Relaxed structures from a DFT study of the reaction B2H6(g) → BH3* + BH3(g) (dissociative adsorption; one BH3 stays on the Si atom) at the two atoms of one dimer (bare Si and bare Sb) on otherwise H-covered Si(001)-2×1

They can include metastable forms and reference structures, such as a clean host or a free molecule. Learned potentials proposed many of the starting structures, and made any amorphous part.

A slab (BH49SbSi111, net moment 1 μB), relaxed in r2SCAN+rVV10 with the first 64 atoms held:
162
Lattice="15.3748 0 0 0 15.3748 0 0 0 27.5" pbc="T T F"
H 1.922 0.789 6
H 5.766 0.789 6
H 9.609 0.789 6
H 13.453 0.789 6
H 1.922 3.055 6
H 5.766 3.055 6
H 9.609 3.055 6
H 13.453 3.055 6
H 1.922 4.633 6
H 5.766 4.633 6
H 9.609 4.633 6
H 13.453 4.633 6
H 1.922 6.899 6
H 5.766 6.899 6
H 9.609 6.899 6
H 13.453 6.899 6
H 1.922 8.476 6
H 5.766 8.476 6
H 9.609 8.476 6
H 13.453 8.476 6
H 1.922 10.742 6
H 5.766 10.742 6
H 9.609 10.742 6
H 13.453 10.742 6
H 1.922 12.32 6
H 5.766 12.32 6
H 9.609 12.32 6
H 13.453 12.32 6
H 1.922 14.586 6
H 5.766 14.586 6
H 9.609 14.586 6
H 13.453 14.586 6
Si 1.922 1.922 6.968
Si 5.766 1.922 6.968
Si 9.609 1.922 6.968
Si 13.453 1.922 6.968
Si 1.922 5.766 6.968
Si 5.766 5.766 6.968
Si 9.609 5.766 6.968
Si 13.453 5.766 6.968
Si 1.922 9.609 6.968
Si 5.766 9.609 6.968
Si 9.609 9.609 6.968
Si 13.453 9.609 6.968
Si 1.922 13.453 6.968
Si 5.766 13.453 6.968
Si 9.609 13.453 6.968
Si 13.453 13.453 6.968
Si 0 1.922 8.327
Si 3.844 1.922 8.327
Si 7.687 1.922 8.327
Si 11.531 1.922 8.327
Si 0 5.766 8.327
Si 3.844 5.766 8.327
Si 7.687 5.766 8.327
Si 11.531 5.766 8.327
Si 0 9.609 8.327
Si 3.844 9.609 8.327
Si 7.687 9.609 8.327
Si 11.531 9.609 8.327
Si 0 13.453 8.327
Si 3.844 13.453 8.327
Si 7.687 13.453 8.327
Si 11.531 13.453 8.327
Si 3.877 0 9.684
Si 7.653 0 9.683
Si 11.566 0 9.683
Si 15.345 0 9.683
Si 3.875 3.843 9.683
Si 7.653 3.844 9.685
Si 11.564 3.845 9.685
Si 15.343 3.844 9.684
Si 3.876 7.687 9.684
Si 7.652 7.687 9.683
Si 11.568 7.687 9.684
Si 15.344 7.687 9.685
Si 3.875 11.532 9.683
Si 7.653 11.53 9.685
Si 11.563 11.53 9.686
Si 15.343 11.531 9.684
Si 1.923 0 10.959
Si 9.609 0 10.952
Si 1.922 3.844 10.96
Si 9.607 3.844 10.962
Si 1.923 7.687 10.961
Si 9.609 7.687 10.953
Si 1.922 11.53 10.96
Si 9.607 11.531 10.962
Si 5.766 0 11.127
Si 13.457 0 11.122
Si 5.763 3.841 11.124
Si 13.454 3.842 11.124
Si 5.765 7.687 11.127
Si 13.456 7.687 11.128
Si 5.763 11.534 11.124
Si 13.454 11.533 11.124
Si 1.924 1.922 12.274
Si 9.61 1.918 12.271
Si 1.926 5.765 12.278
Si 9.621 5.776 12.275
Si 1.926 9.609 12.278
Si 9.621 9.598 12.276
Si 1.923 13.453 12.275
Si 9.61 13.457 12.271
Si 5.766 1.922 12.529
Si 13.457 1.919 12.525
Si 5.758 5.764 12.525
Si 13.461 5.762 12.527
Si 5.758 9.611 12.525
Si 13.461 9.613 12.527
Si 5.766 13.453 12.529
Si 13.457 13.455 12.525
Si 0.112 1.922 13.768
Si 3.735 1.922 13.769
Si 7.8 1.921 13.766
Si 11.425 1.91 13.76
Si 7.792 5.746 13.756
Si 11.43 5.745 13.757
Si 0.112 5.764 13.769
Si 3.734 5.767 13.778
Si 0.112 9.611 13.769
Si 3.734 9.607 13.778
Si 7.791 9.631 13.756
Si 11.43 9.63 13.758
Si 0.111 13.453 13.768
Si 3.735 13.452 13.769
Si 7.799 13.455 13.766
Si 11.425 13.464 13.76
Si 8.37 7.688 14.934
Si 0.719 0 14.988
Si 3.127 0 14.988
Si 8.406 0 14.988
Si 10.814 0 14.987
Si 0.719 3.843 14.989
Si 3.128 3.842 14.993
Si 8.418 3.838 14.988
Si 10.826 3.828 14.976
Si 0.714 7.687 14.987
Si 3.121 7.687 15
Si 0.719 11.532 14.99
Si 3.128 11.533 14.993
Si 8.417 11.539 14.988
Si 10.825 11.547 14.976
Sb 10.981 7.687 15.436
H 0.183 0 16.381
H 3.663 0.001 16.382
H 7.87 -0.001 16.381
H 11.355 0 16.378
H 0.18 3.842 16.382
H 3.663 3.839 16.386
H 7.875 3.846 16.377
H 11.367 3.842 16.367
H 0.172 7.687 16.378
H 3.633 7.688 16.398
H 6.203 7.695 16.385
H 0.181 11.532 16.382
H 3.663 11.536 16.386
H 7.873 11.531 16.376
H 11.366 11.534 16.368
B 7.32 7.704 16.837
H 7.792 6.668 17.232
H 7.771 8.745 17.24
